Relaxed structures from a DFT study of ZrCl4 adsorbed on bare α-MoO3(010)

They can include metastable forms and reference structures, such as a clean host or a free molecule. Learned potentials proposed many of the starting structures, and made any amorphous part.

A slab (Cl4Mo18O54Zr), relaxed in r2SCAN+rVV10 with the first 27 atoms held:
77
Lattice="11.0355 0 0 0 11.7096 0 0 0 27" pbc="T T F"
O 2.753 3.767 5
O 6.432 3.767 5
O 10.111 3.767 5
O 2.753 7.671 5
O 6.432 7.671 5
O 10.111 7.671 5
O 2.753 11.574 5
O 6.432 11.574 5
O 10.111 11.574 5
Mo 2.754 3.602 6.657
Mo 6.432 3.602 6.657
Mo 10.111 3.602 6.657
Mo 2.754 7.505 6.657
Mo 6.432 7.505 6.657
Mo 10.111 7.505 6.657
Mo 2.754 11.409 6.657
Mo 6.432 11.409 6.657
Mo 10.111 11.409 6.657
O 2.754 1.868 6.876
O 6.432 1.868 6.876
O 10.111 1.868 6.876
O 2.754 5.771 6.876
O 6.432 5.771 6.876
O 10.111 5.771 6.876
O 2.754 9.674 6.876
O 6.432 9.674 6.876
O 10.111 9.674 6.876
O 0.915 3.907 7.19
O 4.592 3.901 7.186
O 8.272 3.901 7.186
O 0.915 7.805 7.221
O 4.587 7.805 7.191
O 8.278 7.805 7.191
O 0.914 11.704 7.196
O 4.591 11.701 7.191
O 8.273 11.701 7.192
O 2.751 3.901 9.026
O 6.432 3.892 9.024
O 10.114 3.901 9.025
O 2.747 7.802 9.047
O 6.432 7.804 8.984
O 10.117 7.802 9.047
O 2.755 11.7 9.041
O 6.432 11.7 9.024
O 10.109 11.7 9.043
O 0.915 2.037 9.31
O 4.589 2.03 9.322
O 8.275 2.03 9.319
O 4.592 5.923 9.308
O 8.272 5.923 9.307
O 0.915 9.825 9.341
O 0.914 5.938 9.379
O 4.592 9.827 9.395
O 8.272 9.827 9.396
Mo 0.915 0.31 9.563
Mo 4.596 0.297 9.575
Mo 8.267 0.298 9.575
Mo 0.915 4.194 9.57
Mo 4.593 4.192 9.558
Mo 8.272 4.191 9.557
Mo 0.914 8.101 9.555
Mo 4.606 8.085 9.564
Mo 8.259 8.085 9.564
O 0.917 0.178 11.221
O 4.631 0.179 11.233
O 8.229 0.182 11.233
O 0.914 3.996 11.222
O 4.593 4.046 11.217
O 8.273 4.046 11.216
O 8.178 7.849 11.207
O 4.686 7.851 11.208
O 0.914 7.974 11.245
Cl 2.869 9.722 12.831
Cl 9.993 9.739 12.805
Zr 0.903 8.665 13.574
Cl 0.889 6.327 13.791
Cl 0.889 9.315 15.805

A slab (Cl4Mo18O54Zr), relaxed in r2SCAN+rVV10 with the first 27 atoms held:
77
Lattice="11.0355 0 0 0 11.7096 0 0 0 27" pbc="T T F"
O 2.753 3.767 5
O 6.432 3.767 5
O 10.111 3.767 5
O 2.753 7.671 5
O 6.432 7.671 5
O 10.111 7.671 5
O 2.753 11.574 5
O 6.432 11.574 5
O 10.111 11.574 5
Mo 2.754 3.602 6.657
Mo 6.432 3.602 6.657
Mo 10.111 3.602 6.657
Mo 2.754 7.505 6.657
Mo 6.432 7.505 6.657
Mo 10.111 7.505 6.657
Mo 2.754 11.409 6.657
Mo 6.432 11.409 6.657
Mo 10.111 11.409 6.657
O 2.754 1.868 6.876
O 6.432 1.868 6.876
O 10.111 1.868 6.876
O 2.754 5.771 6.876
O 6.432 5.771 6.876
O 10.111 5.771 6.876
O 2.754 9.674 6.876
O 6.432 9.674 6.876
O 10.111 9.674 6.876
O 0.917 0.001 7.193
O 4.591 0.005 7.191
O 8.272 -0.001 7.184
O 0.92 3.897 7.19
O 4.592 3.902 7.229
O 8.265 3.898 7.188
O 0.918 7.799 7.192
O 4.591 7.796 7.193
O 8.272 7.802 7.187
O 2.755 3.896 9.049
O 6.422 3.896 9.048
O 10.108 3.9 9.002
O 6.435 7.796 9.009
O 10.109 7.795 9.023
O 2.755 11.706 9.045
O 6.44 11.707 9.006
O 10.107 11.706 9.016
O 2.76 7.796 9.057
O 8.27 2.033 9.337
O 8.266 5.925 9.336
O 0.916 9.831 9.314
O 4.594 9.842 9.283
O 8.271 9.834 9.338
O 0.914 2.026 9.362
O 4.596 2.023 9.38
O 0.918 5.929 9.353
O 4.593 5.917 9.371
Mo 0.912 0.286 9.568
Mo 4.602 0.281 9.564
Mo 8.273 0.295 9.559
Mo 0.898 4.193 9.574
Mo 4.588 4.188 9.556
Mo 8.276 4.191 9.568
Mo 0.912 8.101 9.571
Mo 4.604 8.118 9.556
Mo 8.273 8.098 9.56
O 0.87 0.09 11.219
O 4.665 0.058 11.211
O 8.267 0.13 11.215
O 0.816 4.033 11.227
O 4.554 4.017 11.243
O 8.323 4.035 11.223
O 8.265 7.932 11.216
O 0.867 7.976 11.229
O 4.677 8.008 11.214
Cl 2.852 2.044 12.826
Cl 2.882 6.009 12.805
Zr 3.898 4.021 13.56
Cl 6.233 3.999 13.777
Cl 3.244 4.039 15.79
